Relaxed structures: Fe6BSi2

In Fe6BSi2, every Fe atom was replaced by Ru or Os. Each began in the structure of Fe6BSi2, and the atoms and the lattice relaxed within its symmetry.

Fe6BSi2 (P-62m), spin-polarized, relaxed in SOGGA (VASP):
{"group": "P-62m", "cell": {"a": 6.121, "c": 2.863}, "sites": [["B", "1b", 0, 0, 0.5], ["Fe", "3f", 0, 0.244, 0], ["Fe", "3g", 0, 0.6149, 0.5], ["Si", "2c", "1/3", "2/3", 0]]}

Fe6BSi2 (P-62m), spin-polarized, relaxed in HSEsol (our DFT code):
{"group": "P-62m", "cell": {"a": 6.153, "c": 2.921}, "sites": [["B", "1b", 0, 0, 0.5], ["Fe", "3f", 0, 0.2428, 0], ["Fe", "3g", 0, 0.6201, 0.5], ["Si", "2c", "1/3", "2/3", 0]]}

Ru6BSi2 (P-62m), unstable to distortion according to a learned potential, relaxed in r2SCAN (our DFT code):
{"group": "P-62m", "cell": {"a": 6.776, "c": 2.787}, "sites": [["B", "1b", 0, 0, 0.5], ["Ru", "3f", 0, 0.2414, 0], ["Ru", "3g", 0, 0.5964, 0.5], ["Si", "2c", "1/3", "2/3", 0]]}

Ru6BSi2 (P-62m), unstable to distortion according to a learned potential, relaxed in PBEsol (our DFT code):
{"group": "P-62m", "cell": {"a": 6.76, "c": 2.773}, "sites": [["B", "1b", 0, 0, 0.5], ["Ru", "3f", 0, 0.242, 0], ["Ru", "3g", 0, 0.5973, 0.5], ["Si", "2c", "1/3", "2/3", 0]]}

Ru6BSi2 (P-62m), unstable to distortion according to a learned potential, relaxed in SOGGA (VASP):
{"group": "P-62m", "cell": {"a": 6.741, "c": 2.764}, "sites": [["B", "1b", 0, 0, 0.5], ["Ru", "3f", 0, 0.2428, 0], ["Ru", "3g", 0, 0.598, 0.5], ["Si", "2c", "1/3", "2/3", 0]]}

Ru6BSi2 (P-62m), unstable to distortion according to a learned potential, relaxed in HSE06 (our DFT code):
{"group": "P-62m", "cell": {"a": 6.743, "c": 2.772}, "sites": [["B", "1b", 0, 0, 0.5], ["Ru", "3f", 0, 0.241, 0], ["Ru", "3g", 0, 0.5958, 0.5], ["Si", "2c", "1/3", "2/3", 0]]}

Ru6BSi2 (P-62m), unstable to distortion according to a learned potential, relaxed in HSEsol (our DFT code):
{"group": "P-62m", "cell": {"a": 6.705, "c": 2.754}, "sites": [["B", "1b", 0, 0, 0.5], ["Ru", "3f", 0, 0.2415, 0], ["Ru", "3g", 0, 0.5963, 0.5], ["Si", "2c", "1/3", "2/3", 0]]}

Os6BSi2 (P-62m), unstable to distortion according to a learned potential, relaxed in PBEsol (our DFT code):
{"group": "P-62m", "cell": {"a": 6.87, "c": 2.769}, "sites": [["B", "1b", 0, 0, 0.5], ["Os", "3f", 0, 0.2415, 0], ["Os", "3g", 0, 0.5958, 0.5], ["Si", "2c", "1/3", "2/3", 0]]}

Os6BSi2 (P-62m), unstable to distortion according to a learned potential, relaxed in SOGGA (VASP):
{"group": "P-62m", "cell": {"a": 6.859, "c": 2.764}, "sites": [["B", "1b", 0, 0, 0.5], ["Os", "3f", 0, 0.2426, 0], ["Os", "3g", 0, 0.5966, 0.5], ["Si", "2c", "1/3", "2/3", 0]]}

Os6BSi2 (P-62m), unstable to distortion according to a learned potential, relaxed in HSE06 (our DFT code):
{"group": "P-62m", "cell": {"a": 6.854, "c": 2.77}, "sites": [["B", "1b", 0, 0, 0.5], ["Os", "3f", 0, 0.2399, 0], ["Os", "3g", 0, 0.5944, 0.5], ["Si", "2c", "1/3", "2/3", 0]]}

Os6BSi2 (P-62m), unstable to distortion according to a learned potential, relaxed in HSEsol (our DFT code):
{"group": "P-62m", "cell": {"a": 6.82, "c": 2.756}, "sites": [["B", "1b", 0, 0, 0.5], ["Os", "3f", 0, 0.2405, 0], ["Os", "3g", 0, 0.5948, 0.5], ["Si", "2c", "1/3", "2/3", 0]]}

Os6BSi2 (P-62m), held on the lattice of Fe6BSi2, relaxed in r2SCAN (our DFT code):
{"group": "P-62m", "cell": {"a": 6.154, "c": 2.937}, "sites": [["B", "1b", 0, 0, 0.5], ["Os", "3f", 0, 0.2441, 0], ["Os", "3g", 0, 0.5915, 0.5], ["Si", "2c", "1/3", "2/3", 0]]}

Os6BSi2 (P-62m), held on the lattice of Fe6BSi2, relaxed in PBEsol (our DFT code):
{"group": "P-62m", "cell": {"a": 6.122, "c": 2.879}, "sites": [["B", "1b", 0, 0, 0.5], ["Os", "3f", 0, 0.2446, 0], ["Os", "3g", 0, 0.5926, 0.5], ["Si", "2c", "1/3", "2/3", 0]]}

Os6BSi2 (P-62m), held on the lattice of Fe6BSi2, relaxed in SOGGA (VASP):
{"group": "P-62m", "cell": {"a": 6.121, "c": 2.863}, "sites": [["B", "1b", 0, 0, 0.5], ["Os", "3f", 0, 0.245, 0], ["Os", "3g", 0, 0.593, 0.5], ["Si", "2c", "1/3", "2/3", 0]]}

Os6BSi2 (P-62m), held on the lattice of Fe6BSi2, relaxed in HSE06 (our DFT code):
{"group": "P-62m", "cell": {"a": 6.204, "c": 2.966}, "sites": [["B", "1b", 0, 0, 0.5], ["Os", "3f", 0, 0.2433, 0], ["Os", "3g", 0, 0.5905, 0.5], ["Si", "2c", "1/3", "2/3", 0]]}

Os6BSi2 (P-62m), held on the lattice of Fe6BSi2, relaxed in HSEsol (our DFT code):
{"group": "P-62m", "cell": {"a": 6.152, "c": 2.921}, "sites": [["B", "1b", 0, 0, 0.5], ["Os", "3f", 0, 0.2437, 0], ["Os", "3g", 0, 0.5911, 0.5], ["Si", "2c", "1/3", "2/3", 0]]}
